Relaxed surfaces of Mg2ZrO4 (P4122)

Miller indices refer to the conventional cell with roughly a = 6.1 Å, c = 8.7 Å. A slab's termination, or an adsorbate's site, needn't be the most stable one. Unless it was free, the lattice is the bulk crystal's, which may come from another functional.

A (110) slab (24 Mg, 48 O and 12 Zr atoms), relaxed in r2SCAN:
84
Lattice="8.6752 0 0 0 8.7271 0 0 0 28.0907" pbc="T T F"
O 0.224 0.656 8.443
Mg 0.447 7.345 8.421
O 1.999 3.148 8.56
Mg 0.076 3.442 8.581
O 6.787 3.442 8.636
Mg 6.498 5.44 8.627
O 4.49 5.522 8.609
O 6.516 7.472 8.567
O 4.179 0.858 8.738
O 8.601 5.469 8.67
O 2.347 7.674 8.669
Zr 2.179 1.177 8.793
Zr 4.471 7.516 8.795
Mg 3.235 4.362 9.575
Mg 7.444 0.095 9.682
Zr 6.43 3.179 10.545
O 8.609 3.342 10.697
O 0.106 7.537 10.668
O 2.235 1.018 10.773
O 6.378 1.166 10.849
O 6.596 5.321 10.769
Zr 0.007 5.458 10.764
O 4.3 7.651 10.777
Mg 4.323 1 10.874
O 4.371 3.187 10.861
O 2.105 5.502 10.912
Mg 2.222 7.654 10.857
Mg 1.09 2.211 11.895
Mg 5.447 6.494 11.907
O 6.427 3.193 12.83
Mg 0.02 7.746 12.817
Mg 6.518 1.042 12.873
O 4.406 1.144 12.924
O 0.083 5.56 12.876
O 2.094 7.584 12.899
O 8.607 1.044 13.001
Zr 4.364 3.175 13.046
O 6.618 7.688 12.977
O 2.246 3.39 13.062
O 4.278 5.349 13.074
Zr 2.206 5.552 13.086
Mg 7.575 4.35 14.022
Mg 3.237 0.013 14.069
O 6.584 0.974 15.029
Zr 0.026 1.188 15.045
Zr 6.543 7.539 15.005
O 8.616 7.742 15.017
O 4.269 3.319 15.09
O 2.28 5.403 15.114
O 0.068 3.219 15.166
Mg 2.18 3.321 15.218
O 6.431 5.507 15.192
O 4.421 7.531 15.215
O 2.089 1.171 15.261
Mg 4.357 5.345 15.274
Mg 5.427 2.152 16.195
Mg 1.109 6.597 16.184
O 0.033 1.177 17.23
O 2.041 3.197 17.241
Mg 8.661 3.364 17.216
Mg 6.56 5.437 17.234
O 6.442 7.588 17.179
O 6.572 3.346 17.318
O 8.637 5.44 17.314
Zr 4.344 7.632 17.327
O 2.258 7.77 17.322
O 4.271 1.022 17.394
O 4.444 5.554 17.423
Zr 2.092 1.185 17.546
Mg 3.107 4.269 18.409
Mg 7.573 0.002 18.516
Zr 6.516 3.187 19.297
Zr 0.134 5.575 19.296
O 8.517 3.506 19.353
O 6.685 5.417 19.422
O 4.263 7.622 19.421
O 2.449 0.922 19.455
Mg 4.414 0.921 19.51
O 6.337 1.215 19.531
O 2.178 5.619 19.524
O 0.153 7.569 19.482
Mg 2.161 7.651 19.464
O 4.561 3.707 19.648
Mg 4.785 5.746 19.669

A (110) slab (24 Mg, 48 O and 12 Zr atoms), relaxed in r2SCAN with the first 28 atoms held:
84
Lattice="8.6752 0 0 0 8.7271 0 0 0 27.1109" pbc="T T F"
Mg 1.084 2.208 11.864
Mg 5.422 6.52 11.864
O 6.433 3.183 12.843
O 0.074 5.545 12.843
Mg 6.506 1.001 12.864
O 4.417 1.137 12.915
O 2.09 7.59 12.915
Mg 0 7.726 12.864
O 8.596 1.052 13
O 2.243 3.384 13.045
O 4.264 5.343 13.045
O 6.585 7.675 13
Zr 4.338 3.167 13.06
Zr 2.169 5.56 13.06
Mg 7.591 4.364 14.02
Mg 3.253 0 14.071
O 6.58 0.98 15.046
Zr 0 1.197 15.03
Zr 6.506 7.53 15.03
O 8.601 7.747 15.046
O 4.259 3.312 15.09
O 2.248 5.415 15.09
O 2.095 1.181 15.247
O 0.079 3.227 15.175
Mg 2.169 3.363 15.226
Mg 4.338 5.364 15.226
O 6.427 5.5 15.175
O 4.411 7.546 15.247
Mg 6.1 1.355 8.268
Mg 0.407 7.372 8.268
O 0.11 0.763 8.526
O 4.195 0.964 8.537
O 1.982 3.185 8.516
O 4.524 5.542 8.516
O 2.311 7.764 8.537
O 6.396 7.964 8.526
O 6.717 3.224 8.593
Mg 0.042 3.446 8.56
Mg 6.464 5.281 8.56
O 8.465 5.503 8.593
Zr 2.125 1.22 8.715
Zr 4.381 7.507 8.715
Mg 3.253 4.364 9.556
Mg 7.591 0 9.99
O 8.606 3.37 10.647
O 6.576 5.357 10.647
O 2.244 1.043 10.675
O 6.323 1.21 10.687
O 0.183 7.517 10.687
O 4.262 7.684 10.675
O 4.409 3.198 10.773
Zr 6.456 3.254 10.762
Zr 0.051 5.473 10.762
O 2.098 5.529 10.773
Mg 4.288 1.03 10.915
Mg 2.219 7.697 10.915
Mg 5.412 2.112 16.313
Mg 1.095 6.615 16.313
O 0.042 1.166 17.13
O 6.464 7.561 17.13
O 2.088 3.238 17.239
O 4.419 5.489 17.239
O 4.237 0.963 17.334
Mg 0.005 3.349 17.277
O 6.587 3.311 17.29
Mg 6.502 5.378 17.277
O 8.595 5.416 17.29
O 2.269 7.764 17.334
Zr 2.153 1.203 17.552
Zr 4.353 7.524 17.552
Mg 7.591 0 18.49
Mg 3.253 4.364 18.539
Zr 6.423 3.16 19.303
O 8.51 3.465 19.347
O 6.672 5.262 19.347
Zr 0.084 5.567 19.303
O 2.333 0.934 19.449
O 4.173 7.793 19.449
Mg 4.368 1.082 19.531
O 6.389 1.173 19.455
O 4.438 3.12 19.482
O 2.068 5.608 19.482
O 0.117 7.554 19.455
Mg 2.139 7.645 19.531

A (001) slab (32 Mg, 64 O and 16 Zr atoms), relaxed in r2SCAN with the first 58 atoms held:
112
Lattice="6.171 0 0 0 12.342 0 0 0 32.3505" pbc="T T F"
Mg 1.561 4.61 11.838
Mg 1.561 10.781 11.838
O 6.111 1.547 12.843
O 3.228 1.558 12.848
O 3.228 7.729 12.848
O 6.111 7.718 12.843
Mg 4.756 0 12.922
Zr 4.778 3.086 12.922
Mg 4.756 6.171 12.922
Zr 4.778 9.257 12.922
O 3.228 4.613 12.996
O 6.111 4.624 13.001
O 3.228 10.784 12.996
O 6.111 10.795 13.001
Mg 1.561 1.561 14.006
Mg 1.561 7.732 14.006
O 4.613 3.228 15.017
O 4.624 6.111 15.012
O 4.613 9.399 15.017
O 4.624 12.282 15.012
Mg 0 4.756 15.091
Zr 3.086 4.778 15.091
Mg 0 10.927 15.091
Zr 3.086 10.949 15.091
O 1.558 3.228 15.165
O 1.547 6.111 15.17
O 1.558 9.399 15.165
O 1.547 12.282 15.17
Mg 4.61 1.561 16.175
Mg 4.61 7.732 16.175
O 0.06 4.624 17.181
O 2.943 4.613 17.186
O 0.06 10.795 17.181
O 2.943 10.784 17.186
Mg 1.415 0 17.26
O 0.06 1.547 17.339
O 2.943 1.558 17.333
Zr 1.393 3.086 17.26
Mg 1.415 6.171 17.26
O 0.06 7.718 17.339
O 2.943 7.729 17.333
Zr 1.393 9.257 17.26
Mg 4.61 4.61 18.344
Mg 4.61 10.781 18.344
O 1.547 0.06 19.349
O 1.547 6.231 19.349
Mg 0 1.415 19.428
Zr 3.086 1.393 19.428
O 1.558 2.943 19.355
Mg 0 7.586 19.428
Zr 3.086 7.564 19.428
O 1.558 9.114 19.355
O 4.624 0.06 19.507
O 4.613 2.943 19.502
O 4.624 6.231 19.507
O 4.613 9.114 19.502
Mg 1.561 4.61 20.513
Mg 1.561 10.781 20.513
O 3.086 4.631 8.434
O 0.016 4.594 8.45
O 0.005 10.689 8.506
O 2.732 10.746 8.535
O 0.112 7.521 8.632
Zr 1.373 9.262 8.636
O 0.194 1.693 8.65
O 3.063 1.791 8.723
Zr 1.552 3.214 8.748
Mg 1.528 6.103 8.691
Mg 4.705 6.114 8.715
O 2.922 7.587 8.686
Mg 1.279 12.217 8.668
Mg 4.673 3.154 8.807
Mg 4.484 10.724 9.51
O 1.524 0.056 10.675
O 1.583 2.97 10.722
O 1.555 6.215 10.73
O 1.486 9.118 10.652
Zr 3.129 1.313 10.762
Mg 0.019 1.395 10.772
O 4.667 2.802 10.814
O 4.639 6.334 10.75
Mg 0.023 7.592 10.769
Zr 3.087 7.585 10.771
O 4.568 9.151 10.838
O 4.627 12.332 10.803
O 3.331 1.532 21.482
O 3.219 7.724 21.548
Zr 4.81 3.12 21.567
O 6.102 4.645 21.612
O 6.114 7.722 21.585
O 6.09 10.794 21.603
Mg 4.771 12.312 21.576
O 6.154 1.557 21.691
O 3.17 4.52 21.688
Mg 4.74 6.201 21.693
Zr 4.771 9.216 21.666
O 3.187 10.887 21.664
Mg 1.845 1.621 22.674
Mg 1.567 7.769 22.86
O 4.556 9.629 23.646
O 4.662 3.116 23.666
Mg 0.039 4.701 23.686
Zr 2.985 4.657 23.713
O 4.572 5.805 23.711
Mg 0.021 10.875 23.66
Zr 2.976 10.971 23.658
O 4.67 12.291 23.745
O 1.41 0.074 23.838
O 1.557 6.002 23.794
O 1.565 9.568 23.786
Mg 5.823 1.511 23.941
O 1.403 3.14 23.865

A (210) slab (32 Mg, 64 O and 16 Zr atoms), relaxed in r2SCAN:
112
Lattice="8.6752 0 0 0 13.7988 0 0 0 27.3071" pbc="T T F"
O 6.377 12.507 7.48
Mg 6.432 0.568 8.011
O 4.473 0.87 8.14
O 8.326 1.048 8.292
O 6.353 3.103 8.712
O 6.238 9.596 8.813
Zr 4.372 2.671 8.959
O 2.28 2.969 8.971
Mg 4.37 9.598 8.994
Mg 8.381 2.877 9.094
Zr 6.591 11.571 9.082
Mg 3.597 13.268 9.127
O 0.054 4.882 9.423
O 4.281 11.486 9.491
O 8.622 11.79 9.472
O 4.246 4.723 9.624
Mg 6.407 4.858 9.659
Zr 2.126 4.887 9.753
Zr 8.66 0.058 9.947
O 2.021 6.864 10.113
O 6.535 13.609 10.063
Mg 0.018 6.834 10.245
O 2.119 0.009 10.289
O 6.663 6.77 10.292
Mg 6.479 8.817 10.646
Mg 0.723 10.552 10.685
O 0.149 1.923 10.839
O 4.304 8.992 10.815
O 4.257 2.097 10.868
O 8.558 8.817 10.868
Mg 2.154 2.077 10.965
O 6.437 10.909 11.425
Mg 5.508 0.662 11.557
O 2.22 4.118 11.58
Mg 3.171 7.561 11.561
Mg 4.276 4.018 11.706
O 6.279 4.27 11.654
Zr 4.413 10.943 11.65
O 2.246 11.097 11.743
Zr 6.428 6.186 12.248
O 4.263 12.978 12.211
O 0.07 13.182 12.16
O 8.556 6.331 12.296
O 4.316 6.112 12.412
Zr 2.135 13.162 12.379
Mg 8.638 1.498 12.787
O 6.504 8.241 12.815
O 2.061 1.335 12.895
Zr 8.595 8.403 12.89
Mg 7.506 11.782 12.926
O 6.6 1.394 13.03
Mg 1.006 4.828 12.993
O 2.028 8.331 13.05
Mg 6.506 3.396 13.517
O 0.041 10.317 13.588
O 4.236 10.43 13.61
O 8.573 3.369 13.697
O 4.379 3.482 13.719
Mg 2.168 10.403 13.79
O 6.366 5.468 14.257
Mg 5.344 8.971 14.315
O 2.263 12.404 14.278
Mg 3.168 2.017 14.381
Zr 4.257 5.396 14.418
O 6.399 12.464 14.412
O 2.167 5.557 14.492
Mg 4.3 12.301 14.52
Zr 6.472 0.637 14.928
O 8.654 7.687 14.895
O 4.218 7.468 15.012
O 4.408 0.617 15.147
O 8.6 0.821 15.097
Zr 2.09 7.613 15.059
O 6.584 2.701 15.564
Mg 8.614 9.781 15.601
Zr 0.075 2.856 15.657
Mg 7.509 6.237 15.746
O 1.942 9.528 15.654
O 6.557 9.681 15.727
Mg 1.17 13.137 15.751
O 2.099 2.89 15.882
Mg 6.491 11.721 16.342
O 4.221 4.982 16.439
O 8.594 11.702 16.439
O 8.642 4.806 16.492
O 4.486 11.876 16.468
Mg 5.061 3.247 16.622
Mg 2.141 4.982 16.661
O 2.326 7.028 17.015
O 6.456 13.79 17.018
Mg 4.355 6.965 17.062
O 2.197 0.189 17.244
O 6.359 6.935 17.194
Zr 4.322 13.741 17.36
Mg 2.07 8.941 17.648
Zr 6.464 8.911 17.554
O 8.584 9.076 17.683
O 4.284 2.009 17.835
O 8.618 2.313 17.816
O 4.391 8.916 17.884
Mg 7.935 0.531 18.18
Zr 2.253 2.227 18.225
Mg 4.043 10.922 18.213
Mg 0.032 4.201 18.313
O 6.617 10.83 18.336
Zr 0.034 11.128 18.349
O 1.901 4.203 18.494
O 2.015 10.696 18.595
O 3.989 12.751 19.015
O 0.135 12.929 19.167
Mg 2.094 13.231 19.296
O 2.039 1.292 19.828

A (112) slab (32 Mg, 64 O and 16 Zr atoms), relaxed in r2SCAN:
112
Lattice="8.7271 0 0 0 12.3054 0 0 0 27.4819" pbc="T T F"
O 4.786 6.891 7.687
O 5.816 9.813 7.783
O 1.356 8.737 7.887
O 1.326 5.675 8.045
Mg 8.259 9.591 8.022
Zr 2.75 7.026 8.076
Zr 5.571 8.161 9.022
O 7.306 2.236 9.105
Zr 5.493 11.226 9.132
O 7.663 11.252 9.064
O 3.436 11.471 9.103
O 3.385 2.354 9.15
Mg 2.22 4.107 9.161
O 7.294 5.276 9.191
Mg 8.685 6.623 9.186
O 7.609 8.295 9.272
Mg 2.274 9.846 9.273
Mg 5.364 2.316 9.41
Mg 5.351 5.37 9.454
O 3.425 5.568 9.459
O 3.483 8.339 9.498
Mg 8.254 0.675 9.665
O 5.373 0.616 10.43
Zr 3.123 0.791 10.401
Zr 7.617 3.77 10.447
O 5.505 3.789 10.644
O 5.571 9.893 10.556
O 1.138 0.695 10.705
O 0.999 3.802 10.702
O 5.499 6.938 10.689
Mg 7.673 9.852 10.724
O 1.196 6.852 10.838
O 1.004 9.936 10.787
Mg 3.526 6.861 10.993
O 7.691 2.278 12.044
O 3.205 2.039 12.132
O 7.772 5.163 12.149
Mg 1.014 11.492 12.135
O 3.201 11.564 12.089
Mg 6.498 0.709 12.218
Mg 0.993 2.162 12.229
Mg 4.322 3.755 12.221
Zr 1.184 8.433 12.173
Mg 4.375 9.905 12.243
O 7.659 11.374 12.174
Zr 1.181 5.237 12.288
Mg 6.63 6.832 12.271
O 7.754 8.509 12.31
O 3.219 5.402 12.373
O 3.205 8.326 12.373
O 1.157 0.633 13.609
O 1.053 3.696 13.598
Mg 7.651 3.676 13.599
O 1.141 6.858 13.64
Zr 3.197 0.565 13.707
O 0.979 9.958 13.654
O 5.343 0.635 13.828
O 5.504 3.735 13.841
Zr 7.561 10.028 13.775
Mg 3.287 6.917 13.882
O 5.416 6.896 13.884
O 5.521 9.96 13.873
O 7.569 2.267 15.109
O 7.583 5.191 15.109
Mg 0.012 0.687 15.239
O 3.391 2.084 15.172
Mg 2.266 3.761 15.211
Zr 5.544 5.356 15.194
Zr 5.547 2.16 15.309
O 3.408 5.429 15.333
Mg 8.686 6.838 15.261
Mg 5.357 8.43 15.253
O 7.568 8.554 15.35
Mg 2.135 9.884 15.264
Mg 5.377 11.406 15.347
O 3.295 11.524 15.308
O 3.327 8.315 15.438
O 7.565 11.334 15.393
Mg 7.89 3.732 16.489
O 5.56 3.741 16.644
O 5.368 0.657 16.694
Mg 3.31 0.741 16.758
O 1.135 3.655 16.792
O 1.141 6.804 16.837
O 5.363 6.791 16.78
O 5.502 9.898 16.777
O 1.207 0.7 16.926
Zr 3.254 6.823 17.035
Zr 7.487 9.802 17.081
O 1.01 9.977 17.052
Mg 3.891 9.918 17.817
O 7.847 2.254 17.984
O 7.789 5.025 18.023
Mg 0.987 5.223 18.028
Mg 1 8.277 18.072
Mg 6.638 0.747 18.209
O 3.246 2.298 18.21
Mg 4.321 3.97 18.296
O 2.93 5.317 18.291
Mg 6.583 6.486 18.321
O 7.748 8.239 18.332
Zr 1.13 11.672 18.35
O 2.943 8.357 18.377
O 7.799 11.427 18.379
O 3.299 11.647 18.418
Zr 1.208 2.432 18.46
Zr 7.113 3.567 19.406
O 5.689 4.918 19.437
Mg 3.896 1.002 19.46
O 5.72 1.856 19.594
O 1.453 0.78 19.699
O 0.422 3.702 19.795
